Relaxed point defects in NSr2F2K (P-3m1)

Each is one defect in a periodic cell, named by the atoms that it adds and removes. Nearby atoms may have rearranged, and its site needn't be the most stable one. Unless it was free, the lattice is the bulk crystal's, which may come from another functional.

Sr in place of one N atom (F18K9N8Sr19, charge +2, atomic moments summing to 0.4 μB), relaxed in r2SCAN:
54
Lattice="5.651 -3.2626 -9.1945 0 6.5252 -9.1945 5.651 3.2626 9.1945" pbc="T T T"
K 5.66 3.269 -13.881
F 9.403 5.428 -12.213
Sr 5.599 1.056 -10.65
Sr 3.717 4.322 -10.645
Sr 7.481 4.32 -10.641
N 7.425 -0.102 -9.179
N 5.589 3.227 -9.241
N 3.62 6.486 -9.183
Sr 3.725 2.15 -7.927
Sr 7.475 2.161 -7.868
Sr 5.609 5.391 -7.87
Sr 9.277 5.354 -7.798
Sr 5.131 -0.743 -7.666
Sr 1.922 4.817 -7.66
F 5.577 1.182 -6.176
F 3.811 4.235 -6.176
F 7.506 4.339 -6.219
K 3.761 0.032 -4.611
K 7.505 0.072 -4.578
K 1.907 3.239 -4.608
K 9.391 3.246 -4.619
K 5.684 3.283 -4.614
K 3.816 6.463 -4.576
K 7.506 6.515 -4.616
F 1.911 -1.054 -3.109
F 0.037 2.183 -3.111
F 3.812 2.204 -3.085
F 9.399 5.428 -3.073
F 5.588 -1.065 -3.03
F 7.497 2.163 -3.026
F 1.87 5.372 -3.026
F 5.624 5.416 -3.024
Sr 1.989 1.145 -1.804
Sr 9.291 1.098 -1.483
Sr 7.471 4.314 -1.486
Sr 5.592 7.496 -1.474
Sr 5.611 1.049 -1.409
Sr 3.716 4.335 -1.404
N 7.514 -0.013 -0.052
N 5.604 3.234 -0.078
N 9.305 3.249 -0.107
N 7.467 6.435 -0.101
N 3.743 6.516 -0.049
Sr 1.686 0.977 0.983
Sr 7.46 2.143 1.315
Sr 5.588 5.386 1.316
Sr 4.064 2.347 1.473
F 5.664 1.085 2.982
F 9.143 1.27 3.032
F 7.536 4.35 2.966
F 3.771 4.363 2.984
F 5.674 7.28 3.034
F 2.172 1.253 3.288
K 5.619 3.244 4.58

Sr in place of one N atom (F18K9N8Sr19, charge +4, atomic moments summing to 0.3 μB), relaxed in r2SCAN:
54
Lattice="5.651 -3.2626 -9.1945 0 6.5252 -9.1945 5.651 3.2626 9.1945" pbc="T T T"
F 7.486 4.326 -15.128
K 5.58 3.223 -13.75
F 9.457 5.459 -12.167
Sr 5.602 1.061 -10.647
Sr 3.718 4.318 -10.648
Sr 7.488 4.32 -10.642
N 7.39 -0.206 -9.166
N 5.588 3.224 -9.225
N 3.52 6.495 -9.165
N 7.535 6.51 -9.234
Sr 3.728 2.151 -7.917
Sr 7.492 2.178 -7.859
Sr 5.631 5.395 -7.857
Sr 9.233 5.328 -7.784
Sr 5.18 -0.592 -7.597
Sr 2.076 4.776 -7.596
F 7.526 4.34 -6.25
F 5.588 1.248 -6.137
F 3.874 4.212 -6.136
K 3.749 -0.014 -4.617
K 7.514 0.012 -4.591
K 9.412 3.243 -4.634
K 1.861 3.252 -4.616
K 5.725 3.304 -4.567
K 3.766 6.502 -4.594
K 7.516 6.525 -4.635
F 3.818 2.204 -3.089
F 5.565 -1.064 -2.998
F 7.532 2.129 -2.991
F 1.861 5.352 -3.001
F 9.354 5.398 -3.029
F 5.609 5.455 -2.992
Sr 2.066 1.191 -1.852
Sr 9.266 1.127 -1.482
Sr 7.481 4.315 -1.457
Sr 5.609 7.457 -1.483
Sr 5.641 1.051 -1.408
Sr 3.732 4.359 -1.41
N 5.6 3.234 -0.057
N 9.344 3.233 -0.064
N 7.472 6.473 -0.065
N 3.758 6.531 -0.041
Sr 1.584 0.911 0.947
Sr 7.47 2.139 1.34
Sr 5.592 5.393 1.339
Sr 4.03 2.325 1.441
F 9.406 1.103 2.94
F 5.656 7.594 2.943
F 5.648 1.074 2.96
F 3.757 4.351 2.96
F 7.54 4.354 2.974
K 5.609 3.237 4.55
F 7.492 2.226 6.155
F 5.674 5.372 6.157

One K vacancy (F48K23N24Sr48, charge -1), relaxed in r2SCAN:
143
Lattice="5.651 9.7878 -9.1945 5.651 9.7878 9.1945 11.302 -6.5252 -9.1945" pbc="T T T"
F 14.974 4.405 -15.474
K 13.301 3.263 -13.786
K 15.126 6.424 -13.786
K 11.325 6.511 -13.79
F 13.207 -1.073 -12.252
F 18.834 8.674 -12.252
F 11.319 2.185 -12.245
F 13.186 5.437 -12.225
F 15.068 8.68 -12.245
F 14.967 2.118 -12.103
F 16.95 5.553 -12.104
Sr 11.303 -2.187 -10.556
Sr 13.188 1.088 -10.551
Sr 11.312 4.346 -10.559
Sr 15.094 4.335 -10.587
Sr 9.413 7.615 -10.561
Sr 13.193 7.605 -10.559
Sr 16.953 7.61 -10.551
Sr 18.848 10.88 -10.556
N 13.186 -3.258 -9.207
N 11.289 -0.01 -9.182
N 9.417 3.26 -9.194
N 13.18 3.265 -9.177
N 7.54 6.522 -9.211
N 11.302 6.524 -9.194
N 15.064 6.528 -9.177
N 9.423 9.784 -9.211
N 13.187 9.789 -9.194
N 16.955 9.803 -9.182
N 20.716 9.784 -9.207
Sr 11.307 -4.384 -7.795
Sr 9.419 -1.103 -7.82
Sr 13.184 -1.099 -7.82
Sr 7.531 2.172 -7.832
Sr 11.3 2.169 -7.821
Sr 15.069 2.172 -7.826
Sr 9.41 5.444 -7.829
Sr 13.191 5.434 -7.827
Sr 16.955 5.439 -7.826
Sr 7.51 8.714 -7.801
Sr 11.292 8.703 -7.829
Sr 15.073 8.704 -7.821
Sr 18.845 8.707 -7.82
Sr 13.185 11.966 -7.832
Sr 16.966 11.968 -7.82
Sr 20.752 11.974 -7.795
F 5.654 7.497 -6.283
F 7.637 10.932 -6.285
F 11.3 -2.183 -6.15
F 9.418 7.612 -6.163
F 18.842 10.88 -6.15
F 7.558 -2.186 -6.133
F 5.662 1.089 -6.136
F 9.42 1.09 -6.138
F 13.18 1.084 -6.135
F 15.07 4.349 -6.134
F 7.537 4.369 -6.143
F 11.298 4.35 -6.137
F 13.183 7.615 -6.137
F 16.953 7.618 -6.135
F 11.285 10.863 -6.143
F 15.067 10.871 -6.138
F 13.189 14.125 -6.136
F 16.974 14.122 -6.133
K 7.548 -0.015 -4.595
K 11.303 -0.023 -4.594
K 5.65 3.284 -4.6
K 9.405 3.276 -4.597
K 13.183 3.259 -4.598
K 11.278 6.538 -4.598
K 15.071 6.529 -4.597
K 3.826 6.626 -4.597
K 7.478 6.625 -4.602
K 9.302 9.787 -4.602
K 13.167 9.792 -4.598
K 16.973 9.797 -4.594
K 7.475 12.949 -4.596
K 11.282 13.039 -4.6
K 15.088 13.045 -4.595
F 5.655 -1.089 -3.056
F 3.773 2.177 -3.059
F 7.533 2.171 -3.055
F 11.291 2.171 -3.057
F 15.069 2.17 -3.063
F 9.395 5.447 -3.06
F 13.174 5.444 -3.062
F 16.956 5.44 -3.063
F 11.281 8.715 -3.06
F 15.066 8.711 -3.057
F 13.188 11.966 -3.055
F 11.302 15.219 -3.059
F 15.072 15.222 -3.056
F 5.653 5.444 -3.043
F 9.413 11.957 -3.043
F 7.63 8.645 -2.914
Sr 1.885 1.09 -1.368
Sr 5.653 1.092 -1.372
Sr 9.422 1.089 -1.361
Sr 15.072 4.348 -1.369
Sr 3.769 4.36 -1.373
Sr 7.534 4.364 -1.373
Sr 11.306 4.354 -1.368
Sr 5.645 7.645 -1.398
Sr 9.412 7.616 -1.366
Sr 13.184 7.606 -1.368
Sr 7.503 10.863 -1.398
Sr 11.289 10.868 -1.373
Sr 15.07 10.87 -1.361
Sr 9.41 14.13 -1.373
Sr 13.182 14.133 -1.372
Sr 11.3 17.398 -1.368
N 5.664 3.271 -0.011
N 9.422 3.267 0.001
N 13.185 3.259 -0.012
N 3.767 6.519 0.014
N 7.533 6.523 0.014
N 11.302 6.524 0.001
N 15.071 6.526 -0.013
N 5.651 9.787 0.021
N 9.418 9.789 0.014
N 13.182 9.782 0.001
N 11.3 13.034 -0.011
N 7.54 13.053 0.013
Sr 3.765 2.173 1.358
Sr 5.65 5.449 1.363
Sr 9.42 5.442 1.37
Sr 13.192 5.433 1.367
Sr 7.532 8.701 1.37
Sr 11.298 8.695 1.37
Sr 9.408 11.957 1.363
Sr 11.302 15.227 1.358
F 3.746 4.334 3.059
F 5.648 7.609 3.064
F 9.43 7.605 3.063
F 7.536 10.879 3.063
F 9.421 14.164 3.059
K 3.756 6.505 4.598
K 7.533 6.52 4.598
K 5.651 9.787 4.598
K 9.421 9.79 4.599
K 7.545 13.069 4.597
F 7.534 8.7 6.135
N 5.652 9.787 9.175
